Relaxed structures from a DFT study of interstitial O in amorphous In-Ga oxide (In:Ga = 1:2)

They can include metastable forms and reference structures, such as a clean host or a free molecule. Learned potentials proposed many of the starting structures, and made any amorphous part.

A periodic cell (Ga48In24O109), relaxed in r2SCAN:
181
Lattice="12.9683 0 0 0 12.9683 0 0 0 12.9683" pbc="T T T"
O 6.518 12.531 0.048
In 8.686 5.867 0.13
O 10.972 10.141 0.136
O 6.958 4.694 0.15
In 10.36 2.962 0.504
O 3.409 11.331 0.508
O 10.237 7.155 0.598
Ga 4.779 12.544 0.65
Ga 4.459 2.517 0.714
In 3.728 5.847 0.723
O 12.178 4.967 0.811
Ga 1.329 11.706 0.763
Ga 7.999 0.366 0.977
O 7.159 7.388 1.013
O 5.196 9.162 0.978
O 9.229 11.939 0.956
Ga 0.872 4.203 1.15
O 1.086 9.889 1.071
O 12.458 12.243 1.105
Ga 12.668 1.138 1.218
Ga 7.136 9.31 1.268
O 1.658 0.395 1.473
O 6.091 2.195 1.605
Ga 11.681 6.568 1.619
Ga 7.125 3.74 1.651
O 9.021 4.081 1.714
Ga 11.09 11.157 1.719
O 10.918 1.542 1.865
O 3.047 7.522 1.881
O 0.488 2.685 2.116
O 3.332 2.552 2.168
O 2.07 5.122 2.184
O 7.643 6.669 2.196
O 4.914 5.218 2.309
O 6.57 10.859 2.442
O 4.549 0.008 2.456
Ga 4.335 8.626 2.527
O 8.589 9.24 2.537
O 0.069 7.317 2.576
Ga 2.844 0.878 2.75
Ga 0.464 9.305 2.792
O 7.981 0.526 2.851
O 11.643 9.696 2.892
O 10.459 6.254 3.109
Ga 1.79 6.802 3.157
Ga 8.973 7.642 3.341
In 8.422 11.322 3.265
O 7.008 4.163 3.448
O 10.459 11.871 3.386
Ga 6.195 5.962 3.536
Ga 5.173 11.48 3.458
In 3.556 4.15 3.585
O 1.142 10.992 3.624
In 10.268 1.025 3.733
In 6.144 1.412 3.679
O 5.538 7.811 3.691
O 3.996 10.113 3.675
In 9.073 4.559 3.786
Ga 0.27 2.676 3.966
O 1.711 8.512 3.976
O 12.457 1.045 4.215
O 2.496 0.499 4.509
O 8.05 6.375 4.503
O 9.956 2.926 4.559
O 12.407 4.163 4.608
O 2.473 5.729 4.639
O 4.452 2.489 4.696
Ga 11.272 6.575 4.774
Ga 2.32 10.066 4.798
O 5.793 12.551 4.781
In 10.976 10.088 4.876
O 1.844 3.13 4.997
O 5.093 5.331 4.989
O 10.067 8.046 4.962
In 0.632 12.502 4.996
O 8.914 10.577 5.167
O 7.114 2.232 5.319
O 0 6.572 5.309
Ga 0.906 4.88 5.613
In 5.307 8.6 5.587
O 9.562 0.427 5.655
Ga 3.019 1.752 5.843
In 5.734 3.626 5.989
O 10.246 5.544 5.963
O 3.339 9.151 6.073
O 12.529 9.207 6.075
Ga 3.626 5.972 6.219
In 10.972 3.544 6.317
Ga 8.793 6.816 6.25
O 1.584 11.146 6.31
O 11.883 11.73 6.281
Ga 8.285 1.486 6.465
O 7.442 8.195 6.457
Ga 7.89 9.98 6.505
O 6.084 10.348 6.479
Ga 0.51 7.7 6.689
Ga 10.895 0.204 6.886
In 5.452 12.274 6.872
O 11.884 1.75 7.009
O 3.825 4.286 7.047
O 1.893 6.34 7.021
O 4.806 7.163 7.01
O 4.331 1.049 7.148
O 1.693 1.114 7.215
O 0.119 4.085 7.225
O 7.665 5.711 7.275
O 9.176 2.816 7.355
Ga 0.042 10.531 7.398
O 7.327 0.269 7.522
Ga 2.963 9.679 7.775
Ga 0.425 2.285 8.046
O 6.13 3.227 7.991
O 9.626 7.683 8.024
O 3.685 11.378 7.99
O 1.249 8.973 8.091
O 8.754 10.488 8.056
O 12.504 6.871 8.159
In 6.534 7.218 8.204
Ga 2.365 12.673 8.329
In 8.016 4.103 8.49
O 10.003 12.909 8.489
Ga 4.585 4.487 8.712
In 1.131 5.302 8.721
O 11.775 9.697 8.741
Ga 10.787 6.5 8.804
Ga 9.984 9.343 8.813
Ga 8.22 12.156 8.762
O 0.78 11.71 8.87
O 10.059 4.85 8.967
In 5.119 1.539 9.073
O 3.974 8.929 9.177
O 6.226 11.666 9.168
O 1.394 3.276 9.411
O 5.767 5.735 9.384
Ga 0 8.323 9.533
O 12.531 1.422 9.628
O 3.097 5.404 9.602
O 6.708 8.768 9.637
Ga 5.36 10.088 9.591
O 3.274 0.461 9.806
Ga 10.877 0.648 9.954
O 4.524 3.222 10.059
O 1.157 6.989 10.302
In 3.315 7.323 10.433
O 9.797 2.095 10.45
O 7.618 3.782 10.505
Ga 10.401 3.895 10.483
O 11.45 7.147 10.465
O 6.525 1.071 10.567
O 12.252 4.169 10.608
O 9.536 9.252 10.637
Ga 0.062 11.452 10.596
O 8.345 12.14 10.658
O 11.312 12.103 10.917
Ga 0.141 2.514 11.019
O 0.14 9.601 11.023
In 2.838 3.776 11.083
Ga 7.799 8.515 11.133
Ga 6.502 12.219 11.114
Ga 7.969 2.112 11.152
O 7.876 6.719 11.302
O 5.172 10.758 11.331
In 6.15 5.253 11.352
Ga 2.61 0.534 11.522
In 12.824 5.822 11.746
O 1.761 2.122 11.828
O 1.358 12.128 11.817
O 4.566 6.589 11.925
O 2.824 8.806 11.925
In 9.544 11.131 11.999
O 9.957 4.483 12.118
In 10.984 8.404 12.088
O 1.614 4.862 12.482
Ga 1.087 8.893 12.502
O 7.752 9.73 12.517
O 4.082 0.979 12.643
O 12.152 2.08 12.59
Ga 4.138 9.875 12.623
O 4.258 3.996 12.682
O 8.495 1.792 12.89
O 12.836 7.572 12.87

A periodic cell (Ga48In24O109), relaxed in HSE06:
181
Lattice="12.9683 0 0 0 12.9683 0 0 0 12.9683" pbc="T T T"
O 6.499 12.534 0.031
O 10.968 10.139 0.126
O 6.943 4.714 0.153
In 8.695 5.85 0.151
In 10.303 2.915 0.494
O 3.413 11.332 0.48
O 10.246 7.141 0.593
Ga 4.765 12.551 0.635
Ga 4.435 2.517 0.734
In 3.754 5.836 0.739
O 12.196 4.998 0.801
Ga 1.315 11.717 0.75
O 9.233 11.942 0.926
Ga 7.983 0.34 0.968
O 5.211 9.16 0.991
O 7.188 7.377 1.052
O 1.084 9.902 1.054
O 12.449 12.257 1.101
Ga 12.653 1.151 1.209
Ga 0.868 4.218 1.15
Ga 7.155 9.3 1.272
O 1.648 0.389 1.484
O 6.066 2.215 1.629
Ga 11.683 6.567 1.627
Ga 7.083 3.767 1.66
O 8.994 4.074 1.705
Ga 11.087 11.163 1.708
O 10.911 1.551 1.873
O 3.08 7.503 1.899
O 0.476 2.694 2.106
O 3.32 2.539 2.193
O 2.077 5.121 2.183
O 7.635 6.679 2.223
O 4.918 5.198 2.328
O 4.541 12.96 2.443
Ga 4.358 8.616 2.539
O 6.587 10.845 2.458
O 0.085 7.329 2.554
O 8.595 9.23 2.554
O 7.952 0.5 2.837
Ga 2.842 0.862 2.754
Ga 0.477 9.307 2.778
O 11.664 9.728 2.901
O 10.464 6.247 3.118
Ga 1.798 6.801 3.153
In 8.427 11.311 3.274
Ga 8.969 7.633 3.364
Ga 5.178 11.476 3.447
O 10.441 11.88 3.364
O 7.014 4.174 3.456
In 3.547 4.14 3.592
Ga 6.19 5.949 3.568
O 1.17 10.985 3.601
In 10.277 1.023 3.733
In 6.14 1.402 3.682
O 5.533 7.793 3.723
O 4.01 10.105 3.668
In 9.068 4.557 3.763
Ga 0.272 2.668 3.957
O 1.713 8.51 3.972
O 12.457 1.04 4.218
O 2.473 0.496 4.51
O 9.944 2.932 4.538
O 8.069 6.359 4.525
O 12.401 4.142 4.612
O 2.467 5.715 4.642
O 4.434 2.477 4.703
Ga 11.265 6.56 4.789
Ga 2.331 10.059 4.79
O 5.754 12.558 4.775
In 10.98 10.07 4.874
O 1.838 3.122 4.986
O 5.086 5.297 5.005
O 10.075 8.037 4.962
In 0.619 12.472 4.951
O 8.936 10.57 5.167
O 7.09 2.22 5.325
O 12.965 6.563 5.31
Ga 0.898 4.869 5.6
In 5.316 8.615 5.597
O 9.575 0.448 5.65
Ga 3.002 1.737 5.843
In 5.694 3.585 6.009
O 10.26 5.538 5.988
O 3.361 9.178 6.075
O 12.518 9.201 6.076
Ga 3.629 5.969 6.221
In 10.962 3.531 6.29
Ga 8.803 6.807 6.27
O 1.564 11.139 6.275
O 11.884 11.735 6.266
O 6.112 10.362 6.44
Ga 8.278 1.481 6.459
O 7.455 8.195 6.471
Ga 7.909 9.974 6.505
Ga 0.505 7.697 6.687
Ga 10.908 0.213 6.878
In 5.453 12.27 6.868
O 11.883 1.768 7.012
O 1.908 6.372 7.018
O 4.819 7.166 6.99
O 3.822 4.3 7.072
O 1.714 1.149 7.246
O 4.351 1.052 7.15
O 0.146 4.099 7.216
O 9.164 2.822 7.336
O 7.689 5.727 7.32
Ga 0.047 10.533 7.382
O 7.338 0.24 7.504
Ga 2.967 9.688 7.776
O 6.125 3.239 8.001
O 9.66 7.682 8.022
O 3.666 11.397 7.956
Ga 0.427 2.315 8.051
O 1.252 8.989 8.078
O 8.769 10.48 8.056
O 12.52 6.87 8.166
In 6.526 7.21 8.195
Ga 2.362 12.686 8.336
In 8.023 4.094 8.488
O 10.007 12.92 8.477
Ga 4.585 4.494 8.733
In 1.161 5.325 8.7
O 11.785 9.7 8.735
Ga 10.803 6.496 8.812
Ga 10.001 9.336 8.814
Ga 8.229 12.146 8.753
O 0.779 11.725 8.856
O 10.05 4.86 8.998
In 5.097 1.548 9.077
O 3.977 8.935 9.181
O 6.227 11.636 9.161
O 1.364 3.323 9.426
O 5.757 5.751 9.395
Ga 0.011 8.334 9.528
O 12.517 1.456 9.628
O 3.101 5.418 9.617
O 6.717 8.736 9.644
Ga 5.383 10.059 9.607
O 3.276 0.453 9.815
Ga 10.875 0.661 9.943
O 4.486 3.213 10.051
O 1.171 7.003 10.294
O 9.783 2.097 10.447
In 3.32 7.326 10.447
O 6.527 1.055 10.535
O 7.595 3.779 10.492
Ga 10.393 3.898 10.502
O 11.465 7.165 10.463
O 9.548 9.247 10.638
Ga 0.065 11.463 10.581
O 8.342 12.115 10.646
O 12.228 4.185 10.653
O 11.314 12.112 10.896
Ga 0.119 2.535 11.029
O 0.172 9.621 11.002
Ga 7.952 2.114 11.14
In 2.827 3.789 11.09
Ga 7.819 8.515 11.134
Ga 6.504 12.209 11.096
O 7.894 6.725 11.336
O 5.198 10.733 11.337
In 6.188 5.308 11.351
Ga 2.597 0.549 11.52
In 12.85 5.843 11.742
O 1.745 2.132 11.808
O 1.347 12.147 11.812
O 4.564 6.575 11.934
O 2.84 8.8 11.938
In 9.557 11.132 11.984
O 9.912 4.441 12.137
In 10.984 8.396 12.097
O 1.605 4.861 12.479
Ga 1.095 8.911 12.483
O 7.773 9.712 12.526
O 12.123 2.076 12.589
Ga 4.154 9.868 12.632
O 4.061 0.991 12.652
O 4.221 3.988 12.704
O 12.844 7.595 12.845
O 8.467 1.767 12.877

A periodic cell (Ga48In24O109, charge -1, net moment 1 μB), relaxed in r2SCAN:
181
Lattice="12.9683 0 0 0 12.9683 0 0 0 12.9683" pbc="T T T"
O 8.433 1.887 -0.001
O 6.558 12.547 0.046
O 11.02 10.164 0.128
O 6.873 4.791 0.205
In 8.639 5.966 0.248
In 10.367 3.057 0.517
O 10.327 7.169 0.496
O 3.546 11.208 0.499
Ga 4.426 2.465 0.744
In 3.683 5.805 0.689
Ga 4.839 12.466 0.713
O 12.156 4.924 0.785
Ga 1.269 11.668 0.814
O 5.33 8.872 0.923
O 9.344 12.048 0.852
Ga 8.035 0.357 0.99
Ga 0.849 4.164 1.119
O 1.089 9.855 1.071
Ga 12.585 1.126 1.196
O 12.431 12.245 1.184
Ga 7.253 9.135 1.304
O 1.722 0.329 1.454
O 6.066 2.19 1.635
Ga 7.128 3.706 1.604
Ga 11.695 6.556 1.559
O 8.994 4.168 1.714
O 7.677 7.254 1.714
Ga 10.989 11.165 1.729
O 2.962 7.502 1.817
O 10.865 1.595 1.857
O 0.473 2.626 2.065
O 3.306 2.481 2.201
O 2.003 5.08 2.197
O 6.542 10.885 2.229
O 4.816 5.196 2.311
Ga 4.306 8.569 2.456
O 4.593 12.923 2.503
O 0.02 7.289 2.612
O 8.723 9.406 2.556
Ga 2.876 0.778 2.767
Ga 0.437 9.287 2.796
O 7.933 0.451 2.879
O 11.631 9.711 2.902
O 10.414 6.287 3.012
Ga 1.766 6.782 3.142
Ga 8.913 7.665 3.148
O 6.979 4.226 3.383
O 3.868 10.116 3.436
O 10.361 11.86 3.389
Ga 5.237 11.338 3.549
In 8.291 11.27 3.469
In 3.488 4.099 3.583
Ga 6.078 5.926 3.551
O 1.129 10.974 3.567
In 10.2 0.996 3.703
In 6.071 1.357 3.676
O 5.358 7.679 3.68
In 9.023 4.606 3.796
Ga 0.244 2.605 3.914
O 1.652 8.472 4.028
O 12.404 0.999 4.186
O 7.931 6.484 4.316
O 2.445 0.462 4.524
O 9.874 2.91 4.489
O 12.359 4.096 4.54
O 6.52 10.19 4.486
O 2.408 5.694 4.647
O 4.386 2.447 4.71
Ga 11.248 6.604 4.666
Ga 2.356 10.064 4.713
O 10.02 8.028 4.912
In 10.955 10.068 4.877
O 5.596 12.604 4.851
O 1.796 3.083 4.952
O 5.024 5.241 4.987
In 0.587 12.448 4.951
O 7.077 2.238 5.278
O 12.898 6.509 5.34
O 9.032 10.694 5.37
Ga 0.852 4.818 5.516
In 5.422 8.672 5.528
O 9.566 0.482 5.67
O 10.139 5.498 5.746
Ga 2.979 1.706 5.853
In 5.643 3.546 6.014
O 3.481 9.32 5.997
Ga 8.771 6.88 6.101
O 12.488 9.2 6.08
In 10.92 3.526 6.216
Ga 3.629 6.003 6.194
O 1.565 11.106 6.252
O 11.899 11.761 6.302
Ga 8.261 1.524 6.445
O 7.485 8.25 6.434
Ga 0.516 7.716 6.632
Ga 7.872 10.047 6.57
Ga 10.904 0.236 6.886
O 4.859 7.194 6.906
In 5.422 12.298 6.916
O 11.881 1.806 6.992
O 1.976 6.529 7.029
O 6.074 10.321 6.968
O 3.781 4.327 7.079
O 4.342 1.12 7.191
O 0.184 4.129 7.178
O 7.7 5.763 7.183
O 1.694 1.156 7.261
O 9.151 2.871 7.317
Ga 0.063 10.545 7.385
O 7.334 0.305 7.519
Ga 2.998 9.735 7.709
Ga 0.416 2.346 8.042
O 6.136 3.256 7.998
O 9.676 7.72 7.998
O 3.639 11.456 7.994
O 12.542 6.891 8.136
In 6.554 7.258 8.133
O 1.279 9.036 8.059
O 8.759 10.525 8.139
Ga 2.349 12.734 8.407
O 10.013 0.005 8.495
In 8.011 4.18 8.452
In 1.223 5.367 8.635
Ga 4.62 4.516 8.71
Ga 10.819 6.539 8.792
Ga 10.019 9.37 8.802
O 11.815 9.73 8.755
Ga 8.235 12.213 8.774
O 0.784 11.746 8.885
O 10.048 4.903 8.975
In 5.13 1.548 9.126
O 4.028 8.966 9.108
O 6.204 11.791 9.229
O 5.848 5.754 9.335
O 1.364 3.358 9.425
Ga 0.058 8.347 9.495
Ga 5.453 10.112 9.487
O 12.533 1.464 9.613
O 3.144 5.432 9.587
O 6.775 8.77 9.601
O 3.264 0.501 9.879
Ga 10.888 0.683 9.97
O 4.559 3.265 10.075
O 1.213 7.018 10.264
O 11.508 7.168 10.443
In 3.373 7.364 10.382
O 9.796 2.12 10.49
O 7.644 3.812 10.482
Ga 10.34 3.952 10.514
O 6.54 1.116 10.618
O 9.582 9.255 10.631
Ga 0.082 11.446 10.605
O 12.193 4.168 10.661
O 8.366 12.167 10.666
O 11.341 12.121 10.905
Ga 0.122 2.537 11.025
O 0.187 9.592 11.033
In 2.841 3.777 11.065
Ga 7.836 8.54 11.114
Ga 6.521 12.238 11.13
Ga 7.978 2.155 11.192
In 6.191 5.266 11.326
O 5.326 10.649 11.309
O 7.821 6.766 11.417
Ga 2.602 0.52 11.612
In 12.866 5.843 11.688
O 1.747 2.129 11.828
O 4.55 6.519 11.886
O 2.916 8.8 11.909
O 1.353 12.104 11.867
In 9.583 11.132 11.971
O 9.851 4.534 12.137
In 11.089 8.452 12.054
O 1.617 4.864 12.475
Ga 1.188 8.873 12.495
O 12.111 2.063 12.571
O 7.857 9.638 12.581
Ga 4.316 9.786 12.615
O 4.093 0.909 12.701
O 4.199 3.933 12.712
O 12.931 7.551 12.862

A periodic cell (Ga48In24O109, charge -1, net moment 1 μB), relaxed in HSE06:
181
Lattice="12.9683 0 0 0 12.9683 0 0 0 12.9683" pbc="T T T"
O 6.549 12.579 0.009
O 11.017 10.169 0.116
O 6.856 4.824 0.214
In 8.646 5.97 0.269
In 10.303 3.021 0.502
O 10.34 7.163 0.492
O 3.561 11.212 0.499
In 3.721 5.793 0.713
Ga 4.848 12.47 0.705
Ga 4.405 2.458 0.763
O 12.173 4.96 0.781
Ga 1.256 11.686 0.803
O 9.351 12.059 0.82
O 5.344 8.88 0.946
Ga 8.024 0.344 0.971
Ga 0.844 4.183 1.121
O 1.088 9.875 1.052
Ga 12.569 1.151 1.18
O 12.425 12.271 1.166
Ga 7.271 9.169 1.316
O 1.72 0.324 1.472
Ga 7.078 3.751 1.625
Ga 11.699 6.564 1.567
O 6.05 2.217 1.654
O 8.963 4.167 1.709
O 7.706 7.277 1.711
Ga 10.996 11.181 1.712
O 3.006 7.476 1.841
O 10.86 1.614 1.858
O 0.463 2.639 2.057
O 3.3 2.466 2.225
O 2.012 5.078 2.2
O 6.579 10.897 2.234
O 4.823 5.17 2.345
Ga 4.337 8.551 2.478
O 4.6 12.917 2.498
O 0.045 7.308 2.58
O 8.73 9.405 2.589
Ga 2.884 0.758 2.775
Ga 0.456 9.291 2.778
O 7.932 0.46 2.855
O 11.658 9.748 2.909
O 10.422 6.291 3.022
Ga 1.776 6.779 3.141
Ga 8.906 7.66 3.161
O 6.988 4.237 3.407
In 8.308 11.285 3.445
O 10.353 11.879 3.357
O 3.909 10.094 3.462
O 1.165 10.964 3.547
Ga 5.276 11.32 3.521
In 3.473 4.082 3.594
Ga 6.064 5.901 3.61
In 10.203 0.998 3.692
In 6.075 1.341 3.672
O 5.374 7.66 3.713
In 9.025 4.608 3.778
Ga 0.244 2.596 3.905
O 1.664 8.471 4.013
O 12.405 0.992 4.185
O 7.94 6.474 4.33
O 2.43 0.451 4.527
O 9.856 2.91 4.465
O 12.35 4.07 4.557
O 6.525 10.145 4.566
O 4.369 2.429 4.716
O 2.401 5.677 4.656
Ga 11.233 6.587 4.689
Ga 2.368 10.051 4.714
O 5.631 12.578 4.827
O 1.789 3.073 4.937
O 10.018 8.013 4.926
In 10.955 10.043 4.867
In 0.579 12.419 4.907
O 5.013 5.204 5.023
O 7.045 2.215 5.291
O 12.893 6.501 5.333
O 9.047 10.689 5.337
Ga 0.843 4.805 5.514
In 5.396 8.64 5.561
O 9.581 0.5 5.66
O 10.131 5.477 5.749
Ga 2.958 1.694 5.849
In 5.599 3.493 6.044
O 3.472 9.301 6.015
Ga 8.768 6.867 6.115
O 12.482 9.191 6.073
In 10.896 3.497 6.186
Ga 3.62 5.982 6.215
O 1.551 11.096 6.22
O 11.906 11.764 6.284
Ga 8.253 1.507 6.437
O 7.483 8.236 6.457
Ga 7.89 10.029 6.534
Ga 0.505 7.706 6.635
Ga 10.918 0.239 6.872
O 4.863 7.168 6.926
O 6.094 10.346 6.884
In 5.427 12.304 6.897
O 11.88 1.821 6.993
O 1.978 6.542 7.031
O 3.771 4.323 7.113
O 4.366 1.123 7.184
O 0.224 4.136 7.181
O 7.721 5.769 7.227
O 1.715 1.186 7.288
O 9.135 2.866 7.299
Ga 0.063 10.541 7.366
O 7.342 0.272 7.503
Ga 2.994 9.74 7.72
Ga 0.419 2.371 8.046
O 6.129 3.268 8.015
O 9.699 7.713 7.999
O 3.626 11.47 7.954
O 12.547 6.886 8.143
In 6.559 7.244 8.145
O 1.274 9.045 8.052
O 8.771 10.509 8.109
Ga 2.347 12.737 8.406
O 10.019 0.005 8.477
In 8.019 4.162 8.451
In 1.24 5.381 8.633
Ga 4.615 4.521 8.738
O 11.817 9.729 8.74
Ga 10.827 6.534 8.805
Ga 10.026 9.363 8.795
Ga 8.244 12.188 8.754
O 0.784 11.756 8.872
O 10.04 4.909 8.998
In 5.102 1.555 9.127
O 4.019 8.974 9.127
O 6.205 11.742 9.22
O 1.337 3.392 9.448
O 5.831 5.767 9.356
Ga 0.06 8.357 9.491
Ga 5.453 10.084 9.54
O 12.518 1.497 9.609
O 3.142 5.443 9.608
O 6.774 8.746 9.616
O 3.269 0.485 9.88
Ga 10.883 0.699 9.95
O 4.516 3.249 10.072
O 1.218 7.031 10.259
O 11.518 7.189 10.442
In 3.369 7.362 10.406
O 9.784 2.13 10.473
O 7.622 3.817 10.474
Ga 10.338 3.961 10.531
O 6.551 1.102 10.562
O 9.591 9.26 10.626
Ga 0.086 11.462 10.591
O 8.369 12.142 10.641
O 12.177 4.195 10.693
O 11.346 12.139 10.884
Ga 0.108 2.561 11.026
O 0.208 9.616 11.009
In 2.829 3.788 11.081
Ga 7.855 8.551 11.123
Ga 6.531 12.234 11.106
Ga 7.963 2.158 11.168
In 6.23 5.321 11.33
O 5.34 10.638 11.334
O 7.846 6.781 11.439
Ga 2.6 0.531 11.607
In 12.881 5.863 11.693
O 1.734 2.13 11.808
O 4.55 6.51 11.902
O 2.927 8.797 11.925
O 1.353 12.117 11.861
In 9.601 11.144 11.952
In 11.085 8.45 12.06
O 9.817 4.514 12.152
O 1.603 4.862 12.472
Ga 1.188 8.901 12.473
O 12.085 2.079 12.565
O 7.876 9.643 12.585
Ga 4.322 9.783 12.64
O 4.078 0.913 12.71
O 4.163 3.924 12.74
O 12.935 7.581 12.834
O 8.423 1.864 12.935

A periodic cell (Ga48In24O109, charge -2), relaxed in r2SCAN:
181
Lattice="12.9683 0 0 0 12.9683 0 0 0 12.9683" pbc="T T T"
O 6.587 12.576 0.027
O 8.427 1.946 0.053
O 11.019 10.169 0.119
O 6.879 4.793 0.211
In 8.638 5.993 0.273
In 10.405 3.104 0.53
O 10.343 7.179 0.494
O 3.597 11.188 0.464
Ga 4.433 2.433 0.743
In 3.684 5.787 0.681
O 12.154 4.922 0.798
Ga 1.244 11.662 0.828
O 9.384 12.101 0.807
Ga 4.905 12.412 0.768
O 5.351 8.877 0.89
Ga 8.043 0.364 0.998
Ga 0.85 4.157 1.116
O 1.088 9.848 1.05
Ga 12.584 1.13 1.2
O 12.421 12.252 1.201
Ga 7.252 9.207 1.327
O 1.732 0.315 1.453
O 6.071 2.183 1.64
Ga 7.173 3.669 1.576
Ga 11.698 6.562 1.564
O 9.02 4.202 1.718
O 7.681 7.287 1.722
Ga 10.965 11.169 1.722
O 2.977 7.498 1.806
O 10.873 1.62 1.858
O 0.481 2.623 2.071
O 3.31 2.462 2.201
O 2.001 5.076 2.192
O 6.556 10.926 2.209
O 4.794 5.193 2.316
Ga 4.333 8.567 2.42
O 4.609 12.903 2.532
O 0.045 7.299 2.583
O 8.744 9.42 2.577
Ga 2.901 0.746 2.766
Ga 0.448 9.284 2.782
O 7.945 0.459 2.889
O 11.65 9.73 2.909
O 10.423 6.303 3.02
Ga 1.783 6.784 3.134
Ga 8.899 7.674 3.161
O 6.986 4.235 3.345
O 10.333 11.859 3.372
Ga 6.072 5.912 3.541
O 3.936 10.082 3.466
O 1.182 10.975 3.512
In 8.262 11.241 3.53
In 3.483 4.08 3.58
Ga 5.363 11.243 3.628
In 10.175 0.994 3.68
In 6.051 1.328 3.671
O 5.374 7.671 3.659
In 9.011 4.621 3.805
Ga 0.249 2.592 3.922
O 1.662 8.472 4.022
O 12.393 0.991 4.175
O 7.93 6.485 4.33
O 2.422 0.469 4.521
O 9.866 2.919 4.473
O 12.357 4.08 4.549
O 2.412 5.687 4.641
O 4.376 2.434 4.713
Ga 11.233 6.607 4.686
Ga 2.379 10.062 4.7
O 6.582 10.216 4.784
O 10.008 8.028 4.923
In 10.941 10.063 4.879
In 0.576 12.423 4.902
O 5.556 12.603 4.876
O 1.795 3.082 4.959
O 5.03 5.219 4.985
O 7.076 2.245 5.248
O 12.899 6.506 5.321
O 9.064 10.715 5.421
Ga 0.852 4.812 5.517
In 5.406 8.647 5.521
O 9.583 0.502 5.653
O 10.134 5.499 5.762
Ga 2.979 1.686 5.864
In 5.632 3.518 6.023
O 3.478 9.317 6.005
Ga 8.763 6.908 6.13
O 12.481 9.187 6.064
In 10.905 3.518 6.206
Ga 3.631 5.98 6.192
O 1.537 11.09 6.202
O 11.899 11.763 6.289
Ga 8.252 1.518 6.416
O 7.457 8.255 6.462
Ga 7.712 10.095 6.477
Ga 0.516 7.711 6.621
Ga 10.908 0.236 6.873
O 4.846 7.175 6.904
In 5.38 12.247 6.919
O 11.878 1.813 6.992
O 1.973 6.519 7.021
O 3.781 4.311 7.084
O 4.344 1.107 7.192
O 0.196 4.132 7.186
O 7.694 5.769 7.194
O 1.691 1.165 7.279
O 9.137 2.861 7.306
O 5.966 10.251 7.332
O 7.342 0.256 7.44
Ga 0.053 10.539 7.365
Ga 3.005 9.708 7.727
Ga 0.411 2.353 8.044
O 6.146 3.23 8.003
O 9.671 7.714 7.972
O 1.264 9.036 8.047
O 3.57 11.46 7.972
O 12.536 6.889 8.122
In 6.536 7.268 8.143
O 8.677 10.524 8.1
In 8.007 4.177 8.444
Ga 2.318 12.74 8.431
O 10.014 0.011 8.484
In 1.233 5.368 8.64
Ga 4.628 4.473 8.718
O 11.779 9.724 8.724
Ga 8.23 12.223 8.74
Ga 10.813 6.543 8.778
Ga 9.964 9.393 8.752
O 0.751 11.747 8.877
O 10.055 4.9 8.964
In 5.147 1.46 9.146
O 4.029 8.965 9.118
O 5.844 5.735 9.333
Ga 5.524 10.159 9.316
O 6.1 11.99 9.254
O 1.35 3.357 9.444
Ga 0.037 8.349 9.476
O 12.524 1.47 9.614
O 3.154 5.413 9.595
O 6.779 8.756 9.619
O 3.242 0.475 9.905
Ga 10.878 0.693 9.965
O 4.532 3.197 10.045
O 1.214 7.018 10.242
O 11.506 7.168 10.43
In 3.389 7.363 10.364
O 9.798 2.13 10.512
O 7.678 3.856 10.488
Ga 10.331 3.968 10.518
O 9.58 9.262 10.604
Ga 0.071 11.45 10.603
O 8.347 12.135 10.625
O 6.57 1.175 10.671
O 12.186 4.17 10.674
O 11.334 12.133 10.901
Ga 0.134 2.538 11.024
O 0.18 9.592 11.011
In 2.852 3.751 11.068
Ga 7.828 8.572 11.125
Ga 6.513 12.267 11.127
Ga 7.986 2.206 11.235
O 5.394 10.617 11.233
In 6.225 5.307 11.329
O 7.83 6.794 11.442
Ga 2.617 0.491 11.653
In 12.875 5.848 11.675
O 1.754 2.108 11.835
O 4.55 6.507 11.884
O 2.93 8.796 11.892
O 1.339 12.089 11.88
In 11.085 8.459 12.036
In 9.577 11.138 11.951
O 9.854 4.561 12.142
O 1.614 4.852 12.47
Ga 1.202 8.877 12.468
Ga 4.364 9.791 12.54
O 12.127 2.08 12.58
O 7.897 9.656 12.599
O 4.112 0.863 12.732
O 4.199 3.908 12.714
O 12.94 7.557 12.836
